Relaxed surfaces of CdAu7 (I4/mmm)

Miller indices refer to the conventional cell with roughly a = 4.2 Å, c = 16.7 Å. A slab's termination, or an adsorbate's site, needn't be the most stable one. Unless it was free, the lattice is the bulk crystal's, which may come from another functional.

A (114) slab (35 Au and 5 Cd atoms), relaxed in r2SCAN:
40
Lattice="5.8758 0 0 2.9379 10.1121 0 0 0 23.9673" pbc="T T F"
Cd 5.877 4.942 7.042
Au 1.48 2.405 7.184
Au 4.396 2.405 7.181
Au 2.939 4.944 7.169
Au 4.406 7.475 7.23
Au 7.347 7.475 7.229
Au 2.938 10.006 7.25
Au 5.876 9.976 7.213
Au 1.466 0.732 9.625
Au 4.411 0.729 9.625
Cd 2.94 3.265 9.558
Au 5.878 3.274 9.596
Au 4.42 5.777 9.606
Au 7.338 5.779 9.606
Au 2.939 8.281 9.63
Au 5.877 8.32 9.632
Au 2.938 1.577 11.984
Cd 5.876 1.577 11.984
Au 1.478 4.109 11.976
Au 4.4 4.109 11.975
Au 2.938 6.649 11.991
Au 5.876 6.616 11.976
Au 4.414 9.157 11.992
Au 7.335 9.156 11.991
Au 1.464 2.424 14.343
Au 4.41 2.422 14.342
Au 2.937 4.945 14.335
Au 5.874 4.985 14.337
Au 4.393 7.488 14.361
Au 7.352 7.487 14.361
Au 2.935 9.992 14.372
Cd 5.874 10.001 14.409
Au 5.875 3.259 16.718
Au 4.408 5.79 16.737
Au 7.342 5.79 16.738
Au 1.48 0.748 16.786
Au 4.396 0.749 16.783
Au 2.938 3.29 16.755
Au 5.875 8.321 16.798
Cd 2.937 8.323 16.925

A (112) slab (56 Au and 8 Cd atoms), relaxed in r2SCAN:
64
Lattice="5.8758 0 0 0 17.4771 0 0 0 25.4609" pbc="T T F"
Au 0 11.307 7.437
Au 2.938 11.352 7.451
Au 1.475 9.008 7.98
Au 4.401 9.008 7.98
Au 1.453 0.261 8.082
Au 4.423 0.261 8.082
Cd 0 15.35 8.229
Cd 0 6.653 8.397
Au 2.938 15.405 8.418
Au 2.938 6.704 8.569
Au 1.462 13.098 9.101
Au 4.414 13.098 9.101
Au 1.483 4.39 9.172
Au 4.393 4.39 9.172
Au 0 2.042 9.713
Au 2.938 1.983 9.778
Au 2.938 10.63 10.147
Au 0 10.689 10.167
Au 1.454 8.198 10.749
Au 4.421 8.198 10.749
Au 1.464 16.96 10.749
Au 4.412 16.96 10.749
Au 0 14.509 11.224
Cd 2.938 14.497 11.221
Au 0 5.807 11.406
Cd 2.938 5.786 11.353
Au 1.451 3.337 11.927
Au 4.425 3.337 11.927
Au 1.469 12.172 12.087
Au 4.407 12.172 12.087
Au 0 0.936 12.673
Au 2.938 0.98 12.651
Au 0 9.583 12.81
Au 2.938 9.627 12.788
Au 1.469 15.868 13.374
Au 4.406 15.868 13.374
Au 1.487 7.226 13.534
Au 4.388 7.226 13.534
Cd 0 4.778 14.108
Au 2.938 4.756 14.055
Cd 0 13.543 14.24
Au 2.938 13.532 14.237
Au 1.484 2.365 14.712
Au 4.392 2.365 14.712
Au 1.474 11.08 14.712
Au 4.402 11.08 14.712
Au 0 17.41 15.314
Au 2.938 17.351 15.294
Au 2.938 8.521 15.748
Au 0 8.58 15.683
Au 1.455 6.173 16.289
Au 4.421 6.173 16.289
Au 1.476 14.942 16.36
Au 4.4 14.942 16.36
Au 0 3.859 16.891
Au 0 12.635 17.042
Cd 2.938 3.91 17.063
Cd 2.938 12.69 17.232
Au 1.485 10.302 17.379
Au 4.391 10.302 17.379
Au 1.463 1.555 17.48
Au 4.413 1.555 17.48
Au 0 16.688 18.01
Au 2.938 16.733 18.024

A (116) slab (42 Au and 6 Cd atoms), relaxed in r2SCAN with the first 20 atoms held:
48
Lattice="5.8758 0 0 0 12.0587 0 0 0 25.9041" pbc="T T F"
Au 1.469 10.898 10.694
Au 4.407 10.898 10.694
Au 0 1.322 11.2
Cd 2.938 1.322 11.2
Au 1.469 3.805 11.706
Au 4.407 3.805 11.706
Au 0 6.291 12.217
Au 2.938 6.264 12.188
Au 1.469 8.751 12.699
Au 4.407 8.751 12.699
Cd 0 11.234 13.205
Au 2.938 11.234 13.205
Au 1.469 1.657 13.712
Au 4.407 1.657 13.712
Au 0 4.117 14.193
Au 2.938 4.144 14.222
Au 1.469 6.604 14.704
Au 4.407 6.604 14.704
Au 0 9.086 15.21
Cd 2.938 9.086 15.21
Cd 2.938 6.234 7.359
Au 0 6.334 7.454
Au 1.489 8.672 7.636
Au 4.386 8.672 7.636
Au 0 10.958 8.2
Au 2.938 10.978 8.154
Au 1.465 1.242 8.664
Au 4.411 1.242 8.664
Cd 0 3.652 8.667
Au 2.938 3.585 9.005
Au 1.475 5.885 9.785
Au 4.401 5.885 9.785
Au 0 8.398 10.185
Au 2.938 8.433 10.206
Au 1.465 11.586 15.678
Au 4.411 11.586 15.678
Au 0 2.116 16.13
Au 2.938 2.06 16.116
Au 1.478 4.527 16.878
Au 4.398 4.527 16.878
Au 2.938 6.955 17.25
Cd 0 6.905 17.389
Au 1.474 9.338 17.747
Au 4.402 9.338 17.747
Au 0 11.717 18.184
Au 2.938 11.713 18.216
Au 1.47 2.066 18.483
Au 4.406 2.066 18.483
